Relaxed structures: C2/m TiO(001) on Cmcm ZrSi2(010)

5 cells of TiO(001) on 7 of ZrSi2(010), with [1-10] along [101]; the film is strained by +2.7% and −4.1% in the plane and +0.3% along its normal. The learned potential PET-MAD placed the film on the substrate, for up to three pairs of terminations. DFT then relaxed up to 6 Å on each side of the interface, with the rest of the substrate held and the rest of the film rigid, and the same atoms of each slab alone.

The interface (75 O, 56 Si, 75 Ti and 28 Zr atoms), relaxed in r2SCAN+rVV10:
234
Lattice="3.6636 3.682 0 -14.6545 11.0461 0 0 0 44.8" pbc="T T F"
Zr -4.583 3.681 7.229
Zr -0.92 3.681 7.229
Zr 2.744 3.681 7.229
Zr -8.247 7.363 7.229
Zr -4.583 7.363 7.229
Zr -11.911 11.045 7.229
Zr -8.247 11.045 7.229
Si 0.914 1.838 7.567
Si -6.413 5.52 7.567
Si -2.75 5.52 7.567
Si 0.914 5.52 7.567
Si -10.077 9.202 7.567
Si -6.413 9.202 7.567
Si -10.077 12.884 7.567
Si -0.917 1.84 9.254
Si -4.581 5.522 9.254
Si -0.917 5.522 9.254
Si -11.908 9.204 9.254
Si -8.244 9.204 9.254
Si -4.581 9.204 9.254
Si -11.908 12.886 9.254
Zr -2.749 3.68 10.162
Zr 0.915 3.68 10.162
Zr -6.413 7.362 10.162
Zr -2.749 7.362 10.162
Zr -13.74 11.044 10.162
Zr -10.076 11.044 10.162
Zr -6.413 11.044 10.162
Si 0.916 1.841 12.273
Si -4.58 3.682 12.275
Si -0.916 3.682 12.275
Si 2.748 3.682 12.275
Si -6.411 5.523 12.273
Si -2.748 5.523 12.273
Si 0.916 5.523 12.273
Si -8.243 7.364 12.275
Si -4.58 7.364 12.275
Si -10.075 9.205 12.273
Si -6.411 9.205 12.273
Si -11.907 11.046 12.275
Si -8.243 11.046 12.275
Si -10.075 12.887 12.273
Zr -0.916 1.841 14.412
Zr -4.58 5.523 14.412
Zr -0.916 5.523 14.412
Zr -11.907 9.205 14.412
Zr -8.243 9.205 14.412
Zr -4.58 9.205 14.412
Zr -11.907 12.887 14.412
Si -2.748 3.682 15.207
Si 0.916 3.682 15.207
Si -6.411 7.364 15.207
Si -2.748 7.364 15.207
Si -13.739 11.046 15.207
Si -10.075 11.046 15.207
Si -6.411 11.046 15.207
Si -8.247 7.35 16.749
Si -8.243 11.043 16.734
Si -4.582 3.673 16.771
Si -0.897 3.72 16.755
Si 2.766 3.708 16.757
Si -4.602 7.324 16.75
Si -11.916 11.038 16.75
Zr 0.953 1.872 17.508
Zr -10.081 9.206 17.519
Zr -6.422 9.2 17.5
Zr -10.078 12.862 17.51
Zr -6.459 5.473 17.56
Zr -2.757 5.521 17.576
Zr 0.964 5.563 17.598
Si -6.534 7.343 19.549
Si -13.682 11.006 19.538
Si 1.155 3.75 19.646
Si -11.918 9.194 19.598
Si -8.294 9.248 19.607
Si -6.392 11.067 19.639
Si -0.799 1.975 19.731
Si -4.598 5.453 19.655
Si -0.979 5.549 19.694
Si -4.637 9.118 19.84
Si -11.828 12.877 19.756
Si -2.871 7.307 19.907
Si -2.678 3.752 19.962
Si -10.102 11.01 19.986
Ti 3.187 3.854 21.615
Ti -8.247 7.522 21.557
Ti -0.921 7.106 21.747
Ti -7.732 10.596 21.821
Ti -12.396 10.781 21.773
Ti -5.643 7.211 21.877
Ti 0.34 3.127 21.961
O 1.022 1.327 22.285
O -0.122 5.126 22.262
O -5.217 5.323 22.302
O -6.864 8.82 22.26
O -8.193 12.512 22.27
Ti -2.013 4.499 22.635
Ti -3.374 8.222 22.689
Ti -10.107 11.818 22.785
O -10.537 13.745 23.028
O -1.209 2.761 23.146
O -7.551 6.433 23.089
O -2.461 6.412 23.06
O -9.169 10.072 23.12
Ti -12.445 13.055 23.74
Ti -5.792 9.425 23.793
Ti 0.855 5.516 23.864
Ti -4.23 5.63 23.947
Ti -10.834 9.223 23.856
O -6.073 4.896 24.729
O -9.016 12.242 24.738
O -0.924 4.875 24.765
Ti -13.274 10.487 24.834
O 0.601 1.234 24.863
Ti -0.073 3.053 24.908
Ti -1.463 6.796 24.875
Ti -6.64 6.857 24.873
O -7.442 8.628 24.868
Ti -8.116 10.441 24.873
Ti -2.667 4.163 25.685
Ti 2.516 4.196 25.743
Ti -9.233 7.882 25.747
Ti -4.149 7.879 25.651
O -9.918 9.736 25.742
O -4.761 9.765 25.699
Ti -10.777 11.533 25.654
O -11.382 13.423 25.684
O -1.871 2.352 25.76
O -3.265 6.08 25.751
O -12.438 10.804 26.645
O -4.364 3.456 26.664
O 0.771 3.465 26.666
O -5.82 7.143 26.66
O -7.297 10.842 26.66
O -0.317 0.863 27.59
Ti -0.916 2.77 27.647
O -1.782 4.545 27.59
Ti -7.51 6.452 27.647
Ti -2.381 6.452 27.647
O -8.377 8.227 27.59
O -3.248 8.227 27.59
Ti -8.976 10.134 27.647
O -9.842 11.909 27.59
Ti -10.441 13.816 27.647
Ti -3.594 3.754 28.451
Ti 1.535 3.754 28.451
Ti -5.059 7.436 28.451
Ti -11.654 11.118 28.451
Ti -6.525 11.118 28.451
O -2.671 2.016 28.586
O -4.136 5.698 28.586
O -10.731 9.38 28.586
O -5.602 9.38 28.586
O -12.196 13.062 28.586
Ti 0.679 1.277 29.439
Ti -5.916 4.958 29.439
Ti -0.787 4.959 29.439
Ti -7.381 8.641 29.439
Ti -8.847 12.323 29.439
O -2.576 4.221 30.292
O 2.553 4.221 30.292
O -9.171 7.903 30.292
O -4.042 7.903 30.292
O -10.636 11.585 30.292
Ti -1.657 2.484 30.429
Ti -3.122 6.166 30.429
Ti -9.717 9.848 30.429
Ti -4.588 9.848 30.429
Ti -11.182 13.53 30.429
Ti -4.328 3.462 31.231
Ti 0.801 3.462 31.231
Ti -5.793 7.144 31.231
Ti -12.388 10.826 31.231
Ti -7.259 10.826 31.231
O 1.671 1.687 31.291
O -4.923 5.369 31.291
O 0.206 5.369 31.291
O -11.518 9.051 31.291
O -6.389 9.051 31.291
O -0.88 2.772 32.229
O -7.474 6.454 32.229
O -2.345 6.454 32.229
O -8.94 10.136 32.229
O -10.405 13.818 32.229
O -3.427 3.844 33.146
O 1.703 3.844 33.146
O -4.892 7.526 33.146
O -11.487 11.208 33.146
O -6.358 11.208 33.146
Ti -2.57 2.052 33.172
Ti -4.035 5.735 33.172
Ti -10.63 9.416 33.172
Ti -5.501 9.416 33.172
Ti -12.095 13.098 33.172
Ti -0.108 3.096 34.022
Ti -6.703 6.778 34.022
Ti -1.574 6.778 34.022
Ti -13.297 10.46 34.022
Ti -8.168 10.46 34.022
O 0.787 1.32 34.106
O -5.808 5.002 34.106
O -0.679 5.002 34.106
O -7.273 8.684 34.106
O -8.739 12.366 34.106
Ti -2.433 4.264 34.983
Ti 2.696 4.264 34.983
Ti -9.027 7.946 34.983
Ti -3.898 7.946 34.983
Ti -10.493 11.628 34.983
O -4.238 3.506 35.867
O 0.891 3.506 35.867
O -5.704 7.188 35.867
O -12.298 10.87 35.867
O -7.169 10.87 35.867
Ti -4.766 5.43 36.083
Ti 0.364 5.43 36.083
Ti -11.36 9.112 36.083
Ti -6.231 9.112 36.083
Ti -12.826 12.794 36.083
O 0.046 1.01 36.77
O -1.419 4.692 36.77
O -8.014 8.374 36.77
O -2.885 8.374 36.77
O -9.48 12.056 36.77
Ti -0.898 2.771 36.865
Ti -7.492 6.453 36.865
Ti -2.363 6.453 36.865
Ti -8.958 10.135 36.865
Ti -10.423 13.817 36.865
O -2.435 2.136 37.63
O -3.9 5.818 37.63
O -10.495 9.5 37.63
O -5.366 9.5 37.63
O -11.96 13.182 37.63

The strained slab of C2/m TiO(001) alone (75 O and 75 Ti atoms), relaxed in r2SCAN+rVV10:
150
Lattice="3.6636 3.682 0 -14.6545 11.0461 0 0 0 28.8" pbc="T T F"
O 1.306 1.536 6.571
O -5.288 5.218 6.571
O -0.159 5.218 6.571
O -6.754 8.9 6.571
O -8.219 12.582 6.571
Ti -4.497 3.401 6.777
Ti 0.633 3.401 6.777
Ti -5.962 7.083 6.777
Ti -12.557 10.765 6.777
Ti -7.428 10.765 6.777
Ti -0.363 0.842 7.572
O -1.104 2.679 7.576
Ti -1.829 4.524 7.572
O -7.699 6.362 7.576
O -2.57 6.361 7.576
Ti -8.423 8.206 7.572
Ti -3.294 8.206 7.572
O -9.164 10.043 7.576
Ti -9.889 11.888 7.572
O -10.63 13.726 7.576
Ti -4.305 5.623 8.462
Ti 0.824 5.623 8.462
Ti -10.899 9.305 8.462
Ti -5.77 9.305 8.462
Ti -12.365 12.987 8.462
O 0.5 1.2 9.427
Ti 0.04 3.153 9.394
O -6.094 4.881 9.427
O -0.965 4.882 9.427
Ti -6.555 6.835 9.394
Ti -1.426 6.835 9.394
O -7.56 8.563 9.427
Ti -13.149 10.517 9.394
Ti -8.02 10.517 9.394
O -9.025 12.246 9.427
O -1.792 2.39 10.282
Ti -2.751 4.139 10.303
Ti 2.379 4.139 10.303
O -3.257 6.072 10.282
Ti -9.345 7.821 10.303
Ti -4.216 7.821 10.303
O -9.852 9.754 10.282
O -4.722 9.754 10.282
Ti -10.811 11.503 10.303
O -11.317 13.436 10.282
O -4.394 3.438 11.268
O 0.735 3.437 11.268
O -5.859 7.118 11.268
O -12.454 10.8 11.268
O -7.325 10.803 11.268
O -0.331 0.846 12.199
O -1.797 4.528 12.199
O -8.391 8.21 12.199
O -3.262 8.21 12.199
O -9.857 11.892 12.199
Ti -0.93 2.753 12.256
Ti -7.525 6.435 12.256
Ti -2.395 6.435 12.256
Ti -8.99 10.117 12.256
Ti -10.455 13.799 12.256
Ti -3.608 3.737 13.06
Ti 1.521 3.737 13.06
Ti -5.073 7.419 13.06
Ti -11.668 11.101 13.06
Ti -6.539 11.101 13.06
O -4.15 5.681 13.195
O 0.979 5.681 13.195
O -10.745 9.363 13.195
O -5.616 9.363 13.195
O -12.21 13.045 13.195
Ti 0.665 1.26 14.048
Ti -5.93 4.941 14.048
Ti -0.801 4.942 14.048
Ti -7.395 8.624 14.048
Ti -8.861 12.306 14.048
O -2.59 4.204 14.9
O 2.539 4.204 14.9
O -9.185 7.886 14.9
O -4.056 7.886 14.9
O -10.65 11.568 14.9
Ti -1.671 2.467 15.037
Ti -3.136 6.149 15.037
Ti -9.731 9.831 15.037
Ti -4.602 9.831 15.037
Ti -11.196 13.513 15.037
Ti -4.342 3.445 15.84
Ti 0.787 3.445 15.84
Ti -5.807 7.127 15.84
Ti -12.402 10.809 15.84
Ti -7.273 10.809 15.84
O 1.657 1.67 15.9
O -4.937 5.352 15.9
O 0.192 5.352 15.9
O -11.532 9.034 15.9
O -6.403 9.034 15.9
O -0.894 2.755 16.837
O -7.488 6.437 16.837
O -2.359 6.437 16.837
O -8.954 10.119 16.837
O -10.419 13.801 16.837
Ti -2.584 2.035 17.78
O -3.441 3.827 17.755
O 1.688 3.827 17.755
Ti -4.049 5.718 17.78
O -4.906 7.509 17.755
Ti -10.644 9.4 17.78
Ti -5.515 9.399 17.78
O -11.501 11.191 17.755
O -6.372 11.191 17.755
Ti -12.109 13.082 17.78
Ti -0.123 3.079 18.631
Ti -6.717 6.761 18.631
Ti -1.588 6.761 18.631
Ti -13.312 10.443 18.631
Ti -8.183 10.443 18.631
O 0.772 1.303 18.715
O -5.822 4.985 18.715
O -0.693 4.985 18.715
O -7.288 8.667 18.715
O -8.753 12.349 18.715
Ti -2.447 4.247 19.592
Ti 2.682 4.247 19.592
Ti -9.042 7.929 19.592
Ti -3.913 7.929 19.592
Ti -10.507 11.611 19.592
O -4.253 3.489 20.475
O 0.877 3.489 20.475
O -5.718 7.171 20.475
O -12.313 10.853 20.475
O -7.184 10.853 20.475
Ti -4.78 5.413 20.692
Ti 0.349 5.413 20.692
Ti -11.374 9.095 20.692
Ti -6.245 9.095 20.692
Ti -12.84 12.777 20.692
O 0.032 0.993 21.378
O -1.434 4.675 21.378
O -8.028 8.357 21.378
O -2.899 8.357 21.378
O -9.494 12.039 21.378
Ti -0.912 2.754 21.474
Ti -7.506 6.436 21.474
Ti -2.377 6.436 21.474
Ti -8.972 10.118 21.474
Ti -10.437 13.8 21.474
O -2.449 2.119 22.238
O -3.915 5.801 22.238
O -10.509 9.483 22.238
O -5.38 9.483 22.238
O -11.975 13.165 22.238

The interface (75 O, 56 Si, 75 Ti and 28 Zr atoms), relaxed in r2SCAN+rVV10:
234
Lattice="3.6636 3.682 0 -14.6545 11.0461 0 0 0 44.8" pbc="T T F"
Si -0.919 1.839 7.197
Si -4.582 5.521 7.197
Si -0.919 5.521 7.197
Si -11.91 9.203 7.197
Si -8.246 9.203 7.197
Si -4.582 9.203 7.197
Si -11.91 12.885 7.197
Zr -2.751 3.681 7.786
Zr 0.913 3.681 7.786
Zr -6.414 7.363 7.786
Zr -2.751 7.363 7.786
Zr -13.742 11.045 7.786
Zr -10.078 11.045 7.786
Zr -6.414 11.045 7.786
Si 0.916 1.842 9.9
Si -4.581 3.683 9.903
Si -0.918 3.683 9.903
Si 2.746 3.683 9.903
Si -6.412 5.524 9.9
Si -2.748 5.524 9.9
Si 0.916 5.524 9.9
Si -8.245 7.365 9.903
Si -4.581 7.365 9.903
Si -10.075 9.206 9.9
Si -6.412 9.206 9.9
Si -11.908 11.047 9.903
Si -8.245 11.047 9.903
Si -10.075 12.888 9.9
Zr -0.916 1.841 12.051
Zr -4.58 5.523 12.051
Zr -0.916 5.523 12.051
Zr -11.907 9.205 12.051
Zr -8.243 9.205 12.051
Zr -4.58 9.205 12.051
Zr -11.907 12.887 12.051
Si -2.748 3.682 12.845
Si 0.916 3.682 12.845
Si -6.411 7.364 12.845
Si -2.748 7.364 12.845
Si -13.739 11.046 12.845
Si -10.075 11.046 12.845
Si -6.411 11.046 12.845
Si -4.58 3.682 14.387
Si -0.916 3.682 14.387
Si 2.748 3.682 14.387
Si -8.243 7.364 14.387
Si -4.58 7.364 14.387
Si -11.907 11.046 14.387
Si -8.243 11.046 14.387
Zr 0.916 1.841 15.181
Zr -6.411 5.523 15.181
Zr -2.748 5.523 15.181
Zr 0.916 5.523 15.181
Zr -10.075 9.205 15.181
Zr -6.411 9.205 15.181
Zr -10.075 12.887 15.181
Si -2.738 3.675 17.314
Si -0.917 5.497 17.349
Si -4.563 5.563 17.318
Si -2.708 7.396 17.284
Si -11.926 9.163 17.332
Si -4.58 9.272 17.34
Si -13.772 11.043 17.324
Si -10.099 11.014 17.314
Si -11.923 12.909 17.342
Si -0.925 1.833 17.382
Si 0.9 3.675 17.381
Si -6.408 7.39 17.352
Si -8.25 9.164 17.374
Si -6.428 11.035 17.367
Zr -4.523 3.707 19.41
Zr -4.509 7.497 19.402
Zr -11.964 11.004 19.439
Si -10.125 12.839 19.378
Zr -0.945 3.603 19.535
Zr -8.304 10.961 19.484
Zr 2.739 3.707 19.566
Si -2.709 5.564 19.559
Zr -8.254 7.347 19.562
Si -6.158 5.655 20.242
Si -10.261 9.158 20.252
Si 0.999 1.835 20.494
Si 0.741 5.511 20.468
Si -6.444 9.174 20.6
Ti -10.339 12.718 21.883
Ti -2.132 5.43 21.994
Ti -0.914 1.66 22.143
O 3.396 3.414 22.141
Ti -4.043 8.919 22.062
O -1.395 3.63 22.176
O -8.157 7.153 22.233
Ti -8.664 9.066 22.162
O -9.336 11.037 22.216
O -3.081 7.158 22.434
Ti -4.89 6.323 22.502
Ti -11.181 10.134 22.678
Ti -3.24 2.806 22.894
Ti 1.7 2.657 22.953
O -3.849 4.728 23.14
Ti -6.277 10.063 23.053
O -11.892 11.963 23.147
O -10.406 8.372 23.24
O 1.202 4.611 23.285
O -5.416 8.143 23.302
Ti -13.66 11.11 23.858
Ti -0.554 3.933 24.038
Ti -7.124 7.389 24.036
Ti -1.973 7.619 23.964
Ti -8.565 11.401 24.014
O 2.832 3.117 24.802
O -10.315 10.536 24.824
O -2.323 3.151 24.857
O -8.919 6.783 24.908
Ti -1.324 1.389 24.97
Ti -2.863 5.095 25.005
O -3.68 6.853 24.985
Ti -9.381 8.78 24.99
Ti -10.885 12.428 24.969
Ti -4.341 8.666 25.08
Ti 1.065 2.387 25.781
Ti -0.398 6.103 25.809
Ti -12.097 9.796 25.815
Ti -6.997 9.766 25.812
O -12.703 11.658 25.797
O -4.646 4.304 25.854
O 0.516 4.321 25.863
Ti -5.464 6.1 25.855
O -6.158 7.958 25.895
O -7.54 11.705 25.866
O -0.581 1.678 26.789
O -2.057 5.374 26.8
O -8.66 9.076 26.803
O -3.512 9.055 26.817
O -10.118 12.746 26.784
O -3.135 2.781 27.731
O 1.994 2.781 27.731
O -4.601 6.464 27.731
O -11.195 10.146 27.731
O -6.066 10.146 27.731
Ti -3.734 4.689 27.788
Ti 1.395 4.689 27.788
Ti -10.329 8.371 27.788
Ti -5.199 8.371 27.788
Ti -11.794 12.053 27.788
Ti 0.183 1.991 28.592
Ti -6.412 5.673 28.592
Ti -1.283 5.673 28.592
Ti -7.877 9.355 28.592
Ti -9.343 13.037 28.592
O -0.36 3.935 28.727
O -6.954 7.617 28.727
O -1.825 7.617 28.727
O -13.549 11.299 28.727
O -8.42 11.299 28.727
Ti -2.139 3.195 29.58
Ti 2.99 3.195 29.58
Ti -8.734 6.877 29.58
Ti -3.605 6.877 29.58
Ti -10.199 10.559 29.58
O 1.2 2.458 30.432
O -5.394 6.14 30.432
O -0.265 6.14 30.432
O -11.989 9.822 30.432
O -6.86 9.822 30.432
Ti -4.475 4.402 30.57
Ti 0.654 4.402 30.57
Ti -5.94 8.084 30.57
Ti -12.535 11.766 30.57
Ti -7.406 11.766 30.57
Ti -0.551 1.698 31.372
O -1.147 3.606 31.432
Ti -2.017 5.38 31.372
O -7.741 7.287 31.432
O -2.612 7.288 31.432
Ti -8.611 9.062 31.372
Ti -3.482 9.062 31.372
O -14.336 10.97 31.432
O -9.207 10.97 31.432
Ti -10.077 12.744 31.372
O -3.698 4.691 32.37
O 1.431 4.691 32.37
O -10.292 8.373 32.37
O -5.163 8.373 32.37
O -11.758 12.055 32.37
O 0.35 2.081 33.287
Ti -0.259 3.971 33.312
O -6.245 5.763 33.287
O -1.116 5.763 33.287
Ti -6.854 7.653 33.312
Ti -1.724 7.653 33.312
O -7.71 9.445 33.287
Ti -13.448 11.335 33.312
Ti -8.319 11.335 33.312
O -9.176 13.127 33.287
Ti -1.461 1.332 34.163
O -2.032 3.239 34.247
O 3.098 3.239 34.247
Ti -2.927 5.014 34.163
O -8.626 6.921 34.247
O -3.497 6.921 34.247
Ti -9.521 8.696 34.163
Ti -4.392 8.696 34.163
O -10.092 10.603 34.247
Ti -10.986 12.378 34.163
Ti 1.343 2.501 35.124
Ti -5.251 6.183 35.124
Ti -0.122 6.183 35.124
Ti -11.846 9.865 35.124
Ti -6.717 9.865 35.124
O -0.462 1.742 36.008
O -7.057 5.424 36.008
O -1.927 5.424 36.008
O -8.522 9.106 36.008
O -9.988 12.788 36.008
Ti -0.989 3.666 36.224
Ti -7.584 7.348 36.224
Ti -2.455 7.348 36.224
Ti -14.178 11.03 36.224
Ti -9.049 11.03 36.224
O -2.772 2.928 36.91
O 2.357 2.928 36.91
O -4.238 6.61 36.91
O -10.832 10.292 36.91
O -5.703 10.292 36.91
Ti -3.716 4.689 37.006
Ti 1.413 4.689 37.006
Ti -10.31 8.371 37.006
Ti -5.181 8.371 37.006
Ti -11.776 12.053 37.006
O -5.253 4.054 37.771
O -0.124 4.055 37.771
O -6.719 7.737 37.771
O -13.313 11.418 37.771
O -8.184 11.419 37.771

The interface (75 O, 56 Si, 75 Ti and 28 Zr atoms), relaxed in r2SCAN+rVV10:
234
Lattice="3.6636 3.682 0 -14.6545 11.0461 0 0 0 44.8" pbc="T T F"
Si 0.911 1.836 7.29
Si -4.578 3.683 7.292
Si -0.914 3.683 7.292
Si 2.75 3.683 7.292
Si -6.416 5.518 7.29
Si -2.752 5.518 7.29
Si 0.911 5.518 7.29
Si -8.241 7.365 7.292
Si -4.578 7.365 7.292
Si -10.08 9.2 7.29
Si -6.416 9.2 7.29
Si -11.905 11.047 7.292
Si -8.241 11.047 7.292
Si -10.08 12.882 7.29
Zr -0.917 1.838 9.465
Zr -4.581 5.52 9.465
Zr -0.917 5.52 9.465
Zr -11.908 9.202 9.465
Zr -8.245 9.202 9.465
Zr -4.581 9.202 9.465
Zr -11.908 12.884 9.465
Si -2.749 3.68 10.207
Si 0.915 3.68 10.207
Si -6.413 7.362 10.207
Si -2.749 7.362 10.207
Si -13.74 11.044 10.207
Si -10.076 11.044 10.207
Si -6.413 11.044 10.207
Si -4.58 3.682 11.765
Si -0.916 3.682 11.765
Si 2.748 3.682 11.765
Si -8.243 7.364 11.765
Si -4.58 7.364 11.765
Si -11.907 11.046 11.765
Si -8.243 11.046 11.765
Zr 0.916 1.841 12.56
Zr -6.411 5.523 12.56
Zr -2.748 5.523 12.56
Zr 0.916 5.523 12.56
Zr -10.075 9.205 12.56
Zr -6.411 9.205 12.56
Zr -10.075 12.887 12.56
Si -0.916 1.841 14.698
Si -2.748 3.682 14.697
Si 0.916 3.682 14.697
Si -4.58 5.523 14.698
Si -0.916 5.523 14.698
Si -6.411 7.364 14.697
Si -2.748 7.364 14.697
Si -11.907 9.205 14.698
Si -8.243 9.205 14.698
Si -4.58 9.205 14.698
Si -13.739 11.046 14.697
Si -10.075 11.046 14.697
Si -6.411 11.046 14.697
Si -11.907 12.887 14.698
Zr -0.955 3.615 16.814
Zr -4.551 3.742 16.811
Zr -4.552 7.359 16.843
Zr -8.256 11.036 16.825
Zr -11.879 11.064 16.832
Zr 2.75 3.69 16.854
Zr -8.27 7.356 16.857
Si 0.934 1.828 17.657
Si -6.385 5.536 17.672
Si -10.112 9.19 17.706
Si -6.455 9.191 17.671
Si -10.009 12.926 17.691
Si 0.755 5.492 17.768
Si -2.63 5.553 17.768
Si -0.96 1.833 19.133
Si -4.528 5.523 19.247
Si -4.582 9.17 19.156
Si -11.866 12.91 19.197
Si -8.284 9.187 19.311
Si -11.896 9.236 19.397
Zr 0.873 3.635 19.791
Zr -2.671 3.671 19.841
Zr -6.437 7.363 19.83
Zr -10.06 11.066 19.807
Zr -2.735 7.404 19.898
Zr -6.395 10.964 19.897
Zr -13.74 11.129 19.963
Si -0.875 5.571 20.342
Ti -4.456 9.079 21.72
Ti -1.204 1.766 21.772
Ti -11.173 12.743 21.801
Ti -9.174 9.184 21.901
O 3.127 3.615 21.956
O -8.963 7.196 21.982
O -3.433 7.348 22.013
O -10.164 10.952 22.021
O -2.158 3.516 22.053
Ti -2.758 5.443 22.146
Ti -11.956 10.031 22.198
Ti -5.288 6.535 22.527
Ti -0.233 6.463 22.734
Ti 1.238 2.735 22.814
Ti -6.953 10.122 22.884
O -12.575 11.892 22.934
O -4.49 4.741 23.006
O 0.794 4.714 23.032
O -5.899 8.386 23.037
O -11.022 8.483 23.003
Ti -7.664 7.537 23.719
Ti -1.04 3.928 23.774
Ti -2.589 7.739 23.837
Ti -14.221 11.15 23.805
Ti -9.193 11.441 23.763
O -2.862 3.204 24.645
O 2.289 3.171 24.657
O -4.322 6.918 24.659
O -10.853 10.603 24.701
O -5.798 10.582 24.651
Ti -1.888 1.443 24.792
Ti -3.365 5.159 24.787
Ti -9.975 8.849 24.755
Ti -4.886 8.812 24.832
Ti -11.48 12.44 24.831
Ti 0.52 2.461 25.576
O -5.184 4.402 25.648
O -0.051 4.38 25.637
Ti -6.062 6.189 25.613
Ti -0.955 6.162 25.581
O -6.703 8.051 25.639
Ti -7.569 9.847 25.591
Ti -12.617 9.856 25.643
O -8.124 11.763 25.639
O -13.289 11.704 25.661
O -1.145 1.76 26.593
O -2.61 5.46 26.59
O -9.216 9.14 26.582
O -4.082 9.144 26.597
O -10.666 12.806 26.591
O -3.696 2.856 27.52
O 1.433 2.856 27.52
O -5.161 6.538 27.52
O -11.756 10.22 27.52
O -6.627 10.22 27.52
Ti -4.295 4.763 27.577
Ti 0.835 4.764 27.577
Ti -10.889 8.445 27.577
Ti -5.76 8.446 27.577
Ti -12.354 12.128 27.577
Ti -0.378 2.066 28.381
Ti -6.972 5.747 28.381
Ti -1.843 5.747 28.381
Ti -8.438 9.43 28.381
Ti -9.903 13.112 28.381
O -0.92 4.01 28.516
O -7.515 7.692 28.516
O -2.386 7.692 28.516
O -14.109 11.374 28.516
O -8.98 11.374 28.516
Ti -2.7 3.27 29.369
Ti 2.429 3.27 29.369
Ti -4.165 6.952 29.369
Ti -10.76 10.634 29.369
Ti -5.631 10.634 29.369
O 0.64 2.533 30.221
O -5.955 6.215 30.221
O -0.826 6.215 30.221
O -12.549 9.897 30.221
O -7.42 9.897 30.221
Ti -5.035 4.477 30.358
Ti 0.094 4.477 30.358
Ti -6.501 8.159 30.358
Ti -13.095 11.841 30.358
Ti -7.966 11.841 30.358
Ti -1.112 1.773 31.161
O -1.707 3.68 31.22
O 3.422 3.68 31.22
Ti -2.577 5.455 31.161
O -8.302 7.362 31.22
O -3.173 7.362 31.22
Ti -9.172 9.137 31.161
Ti -4.043 9.137 31.161
O -9.767 11.045 31.22
Ti -10.637 12.819 31.161
O -4.258 4.766 32.158
O 0.871 4.766 32.158
O -10.853 8.448 32.158
O -5.724 8.448 32.158
O -12.318 12.13 32.158
O -0.211 2.156 33.076
Ti -0.819 4.046 33.101
O -6.805 5.838 33.076
O -1.676 5.838 33.076
Ti -7.414 7.728 33.101
Ti -2.285 7.728 33.101
O -8.271 9.52 33.076
Ti -14.009 11.41 33.101
Ti -8.879 11.41 33.101
O -9.736 13.202 33.076
O -2.592 3.314 34.036
O 2.537 3.314 34.036
Ti -3.487 5.089 33.952
Ti 1.642 5.089 33.952
O -9.187 6.996 34.036
O -4.058 6.996 34.036
Ti -10.082 8.771 33.952
Ti -4.952 8.771 33.952
O -10.652 10.678 34.036
Ti -11.547 12.453 33.952
Ti 0.783 2.575 34.913
Ti -5.812 6.258 34.913
Ti -0.682 6.258 34.913
Ti -12.406 9.94 34.913
Ti -7.277 9.94 34.913
O -1.023 1.817 35.796
O -2.488 5.499 35.796
O -9.083 9.181 35.796
O -3.954 9.181 35.796
O -10.548 12.863 35.796
Ti -1.55 3.741 36.013
Ti 3.579 3.741 36.013
Ti -8.144 7.423 36.013
Ti -3.015 7.423 36.013
Ti -9.61 11.105 36.013
O -3.333 3.003 36.699
O 1.796 3.003 36.699
O -4.798 6.685 36.699
O -11.393 10.367 36.699
O -6.264 10.367 36.699
Ti -4.276 4.764 36.795
Ti 0.853 4.764 36.795
Ti -10.871 8.446 36.795
Ti -5.742 8.446 36.795
Ti -12.336 12.128 36.795
O -0.685 4.129 37.559
O -7.279 7.811 37.559
O -2.15 7.811 37.559
O -13.874 11.493 37.559
O -8.745 11.493 37.559
